Relaxed surfaces of MnTiGe2Co4 (R-3m)

Miller indices refer to the conventional cell with roughly a = 4.1 Å, c = 19.9 Å. A slab's termination, or an adsorbate's site, needn't be the most stable one. Unless it was free, the lattice is the bulk crystal's, which may come from another functional.

A (11-20) slab (24 Co, 12 Ge, 6 Mn and 6 Ti atoms, net moment 42.5 μB), relaxed in r2SCAN:
48
Lattice="7.0266 0 0 -2.3572 6.6433 0 0 0 24.8745" pbc="T T F"
Mn 0 0 7.324
Ge 4.705 1.657 7.31
Ti 2.335 3.322 7.306
Ge -0.035 4.987 7.31
Co 2.407 0.796 7.429
Co -0.031 2.55 7.43
Co 4.7 4.093 7.43
Co 2.263 5.847 7.429
Ti 3.513 0 9.384
Co 5.848 0.836 9.405
Ge 1.154 1.647 9.356
Co 3.491 2.517 9.361
Mn -1.179 3.322 9.44
Co 1.178 4.126 9.361
Ge 3.516 4.997 9.356
Co -1.179 5.807 9.405
Mn 0 0 11.418
Co 2.333 0.831 11.427
Ge 4.691 1.671 11.415
Co 0.008 2.485 11.435
Ti 2.335 3.322 11.418
Co 4.661 4.158 11.435
Ge -0.021 4.973 11.415
Co 2.336 5.812 11.427
Co 5.84 0.837 13.44
Co 3.515 2.491 13.448
Co 1.154 4.153 13.448
Co -1.17 5.807 13.44
Ti 3.513 0 13.457
Ge 1.157 1.651 13.46
Mn -1.179 3.322 13.456
Ge 3.512 4.992 13.46
Mn 0 0 15.434
Co 2.357 0.805 15.513
Ge 4.694 1.675 15.518
Co 0 2.485 15.47
Ti 2.335 3.322 15.49
Co 4.67 4.158 15.47
Ge -0.025 4.968 15.518
Co 2.312 5.839 15.513
Co 5.879 0.771 17.445
Co 3.441 2.525 17.445
Co 1.228 4.118 17.445
Co -1.209 5.872 17.445
Ti 3.513 0 17.568
Ge 1.143 1.665 17.565
Mn -1.179 3.322 17.551
Ge 3.526 4.978 17.565

A (01-18) slab (24 Co, 12 Ge, 6 Mn and 6 Ti atoms, net moment 43.7 μB), relaxed in r2SCAN:
48
Lattice="4.0698 0 0 0 11.4974 0 0 0 24.8777" pbc="T T F"
Ge 0 2.805 7.35
Ge 0 8.625 7.319
Ti 0 11.446 7.324
Co 2.035 4.162 7.389
Mn 0 5.683 7.353
Co 2.035 7.23 7.373
Co 2.035 1.409 7.452
Co 2.035 9.996 7.488
Ge 2.035 5.671 9.322
Co 0 1.356 9.377
Mn 2.035 2.82 9.433
Co 0 4.239 9.411
Co 0 7.138 9.39
Ti 2.035 8.568 9.384
Co 0 10.046 9.379
Ge 2.035 11.469 9.407
Co 2.035 1.376 11.446
Ge 0 2.798 11.412
Co 2.035 4.262 11.438
Ti 0 5.691 11.41
Co 2.035 7.124 11.417
Ge 0 8.582 11.424
Co 2.035 10.012 11.42
Mn 0 11.441 11.438
Co 0 4.244 13.44
Co 0 7.13 13.432
Mn 2.035 8.562 13.439
Co 0 1.382 13.461
Ti 2.035 2.815 13.468
Ge 2.035 5.708 13.466
Co 0 9.991 13.458
Ge 2.035 11.422 13.453
Mn 0 5.686 15.445
Co 2.035 1.368 15.488
Co 2.035 4.267 15.467
Co 2.035 7.149 15.501
Ge 0 8.534 15.47
Co 2.035 9.958 15.499
Ti 0 11.436 15.493
Ge 0 2.835 15.556
Co 0 7.097 17.425
Co 0 10.008 17.39
Co 0 1.276 17.504
Mn 2.035 2.823 17.525
Co 0 4.344 17.489
Ge 2.035 5.701 17.528
Ti 2.035 8.558 17.554
Ge 2.035 11.379 17.559

A (0001) slab (8 Co, 4 Ge, 2 Mn and 2 Ti atoms, net moment 13 μB), relaxed in r2SCAN with the first 6 atoms held:
16
Lattice="4.0698 0 0 -2.0349 3.5245 0 0 0 27.1117" pbc="T T F"
Co 0 2.35 11.487
Ge 0 0 12.333
Co 2.035 1.175 13.14
Mn 0 2.35 13.972
Co 0 0 14.805
Ge 2.035 1.175 15.611
Mn 0 0 7.333
Co 2.035 1.175 8.311
Ge 0 2.35 8.872
Co 0 0 9.85
Ti 2.035 1.175 10.639
Co 0 2.35 16.431
Ti 0 0 17.296
Co 2.035 1.175 18.149
Ge 0 2.35 18.926
Co 0 0 19.575

A (01-15) slab (32 Co, 16 Ge, 8 Mn and 8 Ti atoms, net moment 55.5 μB), relaxed in r2SCAN:
64
Lattice="4.0698 0 0 0 17.7041 0 0 0 25.2466" pbc="T T F"
Ti 0 7.455 7.474
Co 0 14.796 7.827
Ge 0 4.667 7.948
Co 2.035 6.01 7.889
Ge 2.035 13.457 8.066
Co 0 12.104 8.339
Co 2.035 3.344 8.355
Mn 2.035 10.586 8.613
Mn 0 1.841 8.655
Co 2.035 0.385 9.041
Co 0 9.202 9.042
Ge 2.035 7.952 9.275
Ge 0 16.755 9.317
Co 2.035 15.372 9.592
Co 0 6.52 9.658
Ti 2.035 5.084 10.01
Ti 0 13.938 9.974
Co 0 3.696 10.327
Co 2.035 12.511 10.32
Ge 2.035 2.259 10.602
Ge 0 11.12 10.614
Co 0 0.895 10.996
Co 2.035 9.748 10.993
Mn 0 8.347 11.338
Mn 2.035 17.201 11.309
Co 2.035 6.964 11.618
Co 0 15.81 11.622
Ge 2.035 14.429 11.944
Ge 0 5.562 11.984
Co 2.035 4.144 12.301
Co 0 13.003 12.284
Ti 0 2.748 12.617
Ti 2.035 11.61 12.63
Co 0 10.214 12.945
Co 2.035 1.355 12.963
Ge 2.035 8.796 13.263
Ge 0 17.633 13.303
Co 0 7.395 13.629
Co 2.035 16.252 13.625
Mn 2.035 6.011 13.909
Mn 0 14.861 13.938
Co 0 4.61 14.253
Co 2.035 13.463 14.251
Ge 2.035 3.238 14.633
Ge 0 12.099 14.645
Co 0 1.847 14.927
Co 2.035 10.662 14.919
Ti 0 9.274 15.236
Ti 2.035 0.421 15.273
Co 2.035 7.838 15.589
Co 0 16.69 15.655
Ge 2.035 15.308 15.93
Ge 0 6.406 15.971
Co 2.035 5.156 16.205
Co 0 13.973 16.206
Mn 0 3.772 16.634
Mn 2.035 12.518 16.592
Co 2.035 2.254 16.908
Co 0 11.014 16.891
Ge 0 0.902 17.181
Ge 2.035 9.691 17.299
Co 0 8.348 17.358
Co 2.035 17.267 17.419
Ti 2.035 6.903 17.773
